Relaxed surfaces of BaMgP2O7 (P21/c)

Miller indices refer to the conventional cell with roughly a = 5.5 Å, b = 8.6 Å, c = 13.6 Å, beta = 112.4°. A slab's termination, or an adsorbate's site, needn't be the most stable one. Unless it was free, the lattice is the bulk crystal's, which may come from another functional.

A (100) slab (12 Ba, 12 Mg, 84 O and 24 P atoms), relaxed in r2SCAN:
132
Lattice="8.5665 0 0 0 13.7216 0 0 0 30.488" pbc="T T F"
O 5.308 5.723 7.952
O 7.541 12.584 7.952
Ba 3.376 4.054 8.154
Ba 0.907 10.915 8.154
O 5.657 0.32 8.776
O 7.192 7.181 8.776
O 3.387 1.373 9
O 0.896 8.234 9
P 5.712 6.573 9.122
P 7.137 13.434 9.122
O 5.398 2.817 9.184
O 7.452 9.678 9.184
O 1.064 3.291 9.26
O 3.22 10.152 9.26
O 8.062 0.893 9.375
O 4.788 7.754 9.375
Mg 1.475 1.1 9.579
P 4.822 1.445 9.553
Mg 2.809 7.961 9.579
P 8.028 8.305 9.553
O 2.586 6.009 9.888
O 1.697 12.87 9.888
O 5.885 5.792 10.435
O 6.965 12.653 10.435
P 0.581 3.326 10.704
P 3.702 10.187 10.704
Mg 5.764 3.883 10.907
Mg 7.086 10.743 10.907
O 7.682 3.396 11.003
O 3.617 4.019 10.989
O 5.168 10.256 11.003
O 0.666 10.88 10.989
O 4.95 1.237 11.051
O 7.9 8.097 11.051
P 2.685 5.212 11.184
P 1.598 12.072 11.184
O 1.189 2.057 11.356
O 3.095 8.918 11.356
O 1.223 4.594 11.463
O 3.06 11.454 11.463
Ba 7.439 0.872 12.37
O 2.991 6.065 12.388
Ba 5.41 7.733 12.37
O 1.292 12.926 12.388
O 5.637 3.56 12.953
O 7.213 10.421 12.953
Ba 3.24 1.933 13.056
Ba 1.043 8.794 13.056
O 7.368 5.019 13.966
O 5.482 11.879 13.966
O 5.442 0.708 14.19
P 5.886 4.398 14.195
O 7.408 7.569 14.19
P 6.963 11.259 14.195
O 0.819 1.31 14.29
O 4.965 5.602 14.34
O 0.939 6.237 14.325
O 3.464 8.17 14.29
O 7.885 12.462 14.34
O 3.344 13.097 14.325
Mg 2.889 5.835 14.413
Mg 1.394 12.695 14.413
P 8.053 6.268 14.71
P 4.797 13.129 14.71
O 2.66 3.927 15.01
O 1.623 10.788 15.01
O 5.907 3.583 15.478
O 6.943 10.444 15.478
P 0.514 1.242 15.778
P 3.769 8.103 15.778
Mg 5.677 1.676 16.075
O 3.602 1.909 16.148
Mg 7.172 8.537 16.075
O 0.681 8.77 16.148
O 7.627 1.274 16.162
O 7.747 6.201 16.198
O 5.223 8.135 16.162
O 5.102 13.062 16.198
P 2.68 3.112 16.293
O 3.125 6.803 16.298
P 1.603 9.973 16.293
O 1.158 13.663 16.298
O 1.198 2.492 16.522
O 3.085 9.353 16.522
Ba 5.326 5.577 17.432
Ba 7.524 12.438 17.432
O 2.93 3.95 17.535
O 1.354 10.811 17.535
O 5.576 1.445 18.1
Ba 1.127 6.638 18.118
O 7.274 8.306 18.1
Ba 3.156 13.499 18.118
O 7.343 2.917 19.025
O 5.507 9.778 19.025
O 7.378 5.454 19.132
O 5.472 12.314 19.132
P 5.882 2.299 19.304
P 6.968 9.16 19.304
O 3.617 6.274 19.437
O 0.667 13.135 19.437
O 4.949 3.492 19.499
O 0.884 4.115 19.485
O 7.901 10.352 19.499
O 3.399 10.976 19.485
Mg 2.803 3.628 19.581
Mg 1.48 10.489 19.581
P 7.985 4.184 19.784
P 4.865 11.045 19.784
O 2.682 1.719 20.053
O 1.601 8.58 20.053
O 5.98 1.501 20.6
O 6.87 8.362 20.6
P 3.744 6.066 20.935
Mg 7.092 6.41 20.909
P 0.539 12.927 20.935
Mg 5.758 13.271 20.909
O 0.505 6.618 21.113
O 3.779 13.478 21.113
O 7.503 4.219 21.228
O 5.347 11.08 21.228
O 3.168 4.694 21.304
O 1.115 11.555 21.304
P 2.854 0.938 21.366
P 1.429 7.798 21.366
O 5.179 6.137 21.488
O 7.67 12.998 21.488
O 1.374 0.33 21.712
O 2.909 7.191 21.712
Ba 5.191 3.456 22.334
Ba 7.659 10.317 22.334
O 3.258 1.787 22.536
O 1.025 8.648 22.536

A (10-2) slab (12 Ba, 12 Mg, 84 O and 24 P atoms), relaxed in r2SCAN:
132
Lattice="8.5665 0 0 0 13.9778 0 0 0 31.3942" pbc="T T F"
O 2.698 5.507 7.921
O 1.585 12.496 7.921
Ba 2.999 2.882 8.238
Ba 1.284 9.871 8.238
O 1.503 0.687 9.33
P 2.7 6.161 9.279
O 2.781 7.676 9.33
P 1.584 13.15 9.279
O 0.862 3.432 9.373
O 3.421 10.42 9.373
O 5.268 3.032 9.617
O 7.582 10.021 9.617
O 1.243 5.887 9.974
O 3.04 12.876 9.974
O 3.726 5.481 10.201
O 0.557 12.47 10.201
P 0.483 4.529 10.356
O 7.589 4.892 10.411
P 3.8 11.518 10.356
O 5.261 11.881 10.411
Mg 5.651 4.988 10.528
Mg 7.198 11.977 10.528
O 3.265 2.268 10.859
O 1.019 9.257 10.859
Mg 1.266 1.915 11.034
P 4.752 2.519 10.968
Mg 3.018 8.904 11.034
P 8.098 9.507 10.968
O 7.861 1.768 11.328
O 4.989 8.757 11.328
O 5.429 1.147 11.403
O 7.421 8.136 11.403
O 1.02 4.068 11.721
O 3.264 11.057 11.721
O 5.135 3.593 11.998
O 5.744 6.389 11.952
O 7.715 10.582 11.998
O 7.106 13.378 11.952
P 6.894 0.894 12.086
P 5.956 7.883 12.086
O 1.611 1.004 12.858
O 2.672 7.993 12.858
Ba 3.146 5.211 13.016
Ba 1.137 12.2 13.016
Ba 7.49 4.042 13.425
Ba 5.359 11.031 13.425
O 6.8 1.331 13.544
O 6.05 8.32 13.544
P 1.577 1.423 14.318
O 0.829 5.726 14.343
P 2.706 8.411 14.318
O 3.454 12.715 14.343
O 1.341 2.905 14.527
O 2.942 9.894 14.527
O 5.465 5.285 14.687
O 7.384 12.274 14.687
O 3.049 1.17 14.965
O 1.234 8.159 14.965
O 0.635 0.529 15.118
O 3.648 7.518 15.118
Mg 7.132 0.364 15.265
Mg 5.718 7.353 15.265
P 0.539 6.778 15.406
P 3.744 13.767 15.406
O 5.194 0.105 15.648
O 7.656 7.094 15.648
O 3.372 4.468 15.747
O 0.911 11.457 15.747
P 4.823 4.783 15.989
P 8.027 11.772 15.989
Mg 1.435 4.208 16.129
Mg 2.848 11.197 16.129
O 7.931 4.044 16.276
O 4.918 11.032 16.276
O 5.518 3.403 16.429
O 7.332 10.392 16.429
O 1.182 6.276 16.707
O 3.101 13.265 16.707
O 7.225 1.667 16.867
O 5.624 8.656 16.867
P 6.989 3.15 17.076
O 5.112 5.835 17.051
P 5.861 10.139 17.076
O 7.737 12.824 17.051
O 1.767 3.242 17.85
O 2.517 10.23 17.85
Ba 1.076 0.531 17.969
Ba 3.207 7.52 17.969
Ba 7.43 6.35 18.378
Ba 5.42 13.339 18.378
O 6.956 3.569 18.536
O 5.894 10.558 18.536
P 1.673 3.678 19.308
P 2.611 10.667 19.308
O 3.432 0.979 19.396
O 1.461 5.173 19.442
O 0.851 7.968 19.396
O 2.822 12.161 19.442
O 7.547 0.505 19.673
O 5.303 7.494 19.673
O 3.138 3.426 19.991
O 1.146 10.415 19.991
O 0.706 2.804 20.066
O 3.577 9.793 20.066
P 3.815 2.054 20.426
Mg 7.301 2.657 20.36
P 0.469 9.043 20.426
Mg 5.549 9.646 20.36
O 5.302 2.305 20.535
O 7.548 9.294 20.535
Mg 1.368 6.573 20.867
Mg 2.915 13.562 20.867
P 8.083 0.043 21.038
O 3.306 6.669 20.983
P 4.767 7.032 21.038
O 0.977 13.658 20.983
O 8.009 6.08 21.193
O 4.84 13.069 21.193
O 5.526 5.675 21.42
O 7.323 12.664 21.42
O 3.299 1.541 21.777
O 0.984 8.53 21.777
O 7.705 1.141 22.021
O 5.145 8.13 22.021
O 7.064 3.885 22.064
P 6.983 5.4 22.115
O 5.786 10.874 22.064
P 5.867 12.389 22.115
Ba 5.568 1.69 23.156
Ba 7.282 8.679 23.156
O 6.982 6.054 23.473
O 5.868 13.043 23.473

A (011) slab (8 Ba, 8 Mg, 56 O and 16 P atoms), relaxed in r2SCAN:
88
Lattice="5.4939 0 0 -0.323 15.3274 0 0 0 31.1018" pbc="T T F"
O 4.102 6.499 8.064
Ba 1.365 7.111 8.293
O 3.378 13.778 8.912
P 4.142 5.791 9.409
O -0.162 8.911 9.36
O 5.352 4.882 9.511
Mg 1.656 14.296 9.55
O 2.766 5.227 9.731
O 0.206 13.065 9.712
O 2.798 8.642 9.802
P 4.179 12.886 9.844
O 3.773 11.451 9.861
O 1.657 0.681 10.119
P 4.221 8.51 10.323
O 4.446 6.909 10.555
Mg 1.331 4.214 10.657
Ba 1.303 10.6 10.872
P 1.57 1.682 11.236
O 2.674 2.731 11.198
O 0.268 2.461 11.258
O 3.73 13.506 11.319
O 4.431 9.163 11.675
O 0.992 5.107 12.336
O 1.731 0.797 12.584
O -0.13 12.161 12.722
P 3.957 12.738 12.722
O 2.979 11.553 12.808
Ba 4.263 3.413 13.231
O 1.114 7.289 13.441
Mg 4.308 10.029 13.474
P 1.309 5.718 13.672
O 0.825 9.698 13.799
O 3.645 13.737 13.805
P 1.326 1.214 14.093
O 5.316 1.027 14.228
O 1.704 2.683 14.237
O 2.703 5.45 14.221
O 3.084 8.652 14.283
P 1.574 8.518 14.388
O 0.318 5.228 14.737
O 2.129 0.277 14.973
Ba 1.374 12.349 14.951
Mg 3.778 15.133 15.246
O 4.348 11.03 15.31
O 1.146 8.122 15.792
Mg 1.716 4.018 15.855
O 3.688 3.547 16.129
Ba 4.12 6.803 16.151
O 5.176 13.924 16.365
P 3.92 10.634 16.714
O 2.41 10.5 16.819
O 4.113 1.141 16.864
O 0.501 2.797 16.874
O 2.791 13.701 16.881
P 4.491 2.61 17.009
O 1.849 5.415 17.297
O 4.669 9.453 17.303
P 4.185 13.434 17.429
Mg 1.186 9.123 17.628
O 4.38 11.862 17.661
Ba 1.554 0.411 17.871
O 2.515 7.599 18.294
P 1.537 6.414 18.38
O 0.13 6.99 18.38
O 4.086 3.027 18.518
O 4.502 14.045 18.766
O 1.063 9.989 19.427
O 0.055 1.363 19.844
O 1.764 5.646 19.783
O 3.143 1.093 19.904
P 4.247 2.142 19.865
Ba 4.191 8.551 20.229
Mg 4.163 14.938 20.445
O 1.048 12.243 20.547
P 1.273 10.642 20.779
O 4.16 3.143 20.982
O 1.721 7.701 21.24
P 1.315 6.266 21.257
O 2.696 10.51 21.299
O 5.288 6.086 21.39
O 2.728 13.924 21.37
Mg 3.838 4.856 21.552
O 0.141 14.269 21.591
O 0.162 10.241 21.742
P 1.351 13.361 21.693
O 2.116 5.373 22.19
Ba 4.128 12.041 22.809
O 1.392 12.653 23.038

A (10-1) slab (8 Ba, 8 Mg, 56 O and 16 P atoms), relaxed in r2SCAN:
88
Lattice="8.5665 0 0 0 12.7141 0 0 0 29.4185" pbc="T T F"
Ba 3.251 4.056 8.175
O 2.642 6.451 8.769
O 5.402 3.258 9.332
O 1.064 3.679 9.393
O 3.41 1.91 9.954
O 7.632 11.885 10.016
O 5.694 0.826 10.132
P 4.883 2.175 10.302
P 2.739 6.356 10.276
O 8.065 1.597 10.609
O 3.765 5.24 10.612
Mg 1.481 1.836 10.658
P 0.584 4.375 10.677
P 7.168 0.375 10.773
O 7.675 4.628 10.817
O 1.291 5.796 10.803
Ba 1.04 10.255 10.834
Mg 5.703 4.635 10.975
O 2.91 7.626 11.046
O 1.784 0.195 11.705
O 5.103 2.758 11.705
O 1.146 3.494 11.818
O 3.333 10.221 12.112
O 7.417 9.617 12.169
O 6.894 0.154 12.263
O 5.661 5.368 12.81
O 0.913 8.429 12.842
O 7.329 7.177 12.987
Mg 2.901 8.094 13.04
P 8.014 8.619 13.162
P 1.617 12.631 13.195
O 4.896 7.754 13.337
Ba 7.512 2.677 13.356
Mg 7.091 11.255 13.432
O 0.659 11.46 13.401
Ba 3.218 3.993 13.523
P 3.727 10.701 13.486
P 5.913 6.661 13.58
O 5.184 10.887 13.807
O 3.039 12.143 13.772
O 1.276 1.157 13.991
O 2.484 6.568 14.345
O 3.117 9.704 14.495
O 7.715 9.126 14.569
O 0.852 3.867 14.85
O 5.449 3.289 14.924
O 6.082 6.425 15.073
O 7.29 11.836 15.428
O 5.527 0.851 15.647
O 3.383 2.106 15.611
P 2.654 6.332 15.839
P 4.839 2.292 15.933
Ba 5.348 9 15.896
O 7.907 1.533 16.017
Mg 1.476 1.738 15.987
O 3.67 5.24 16.082
Ba 1.055 10.316 16.063
P 6.95 0.362 16.224
P 0.553 4.375 16.257
Mg 5.666 4.899 16.379
O 1.238 5.816 16.431
O 7.653 4.564 16.577
O 2.906 7.625 16.608
O 1.672 0.125 17.155
O 1.149 3.376 17.249
O 5.234 2.772 17.307
O 7.42 9.499 17.6
O 6.782 0.084 17.714
O 3.464 10.235 17.714
O 5.657 5.367 18.372
Mg 2.863 8.358 18.443
Ba 7.526 2.738 18.585
O 7.275 7.197 18.615
O 0.892 8.366 18.602
P 1.398 12.619 18.645
P 7.983 8.618 18.742
O 4.802 7.754 18.806
Mg 7.086 11.157 18.761
O 0.502 11.396 18.81
P 5.828 6.637 19.143
P 3.683 10.819 19.117
O 2.872 12.167 19.287
O 0.935 1.108 19.402
O 5.157 11.084 19.464
O 7.503 9.314 20.026
O 3.165 9.735 20.087
O 5.925 6.543 20.65
Ba 5.316 8.937 21.243
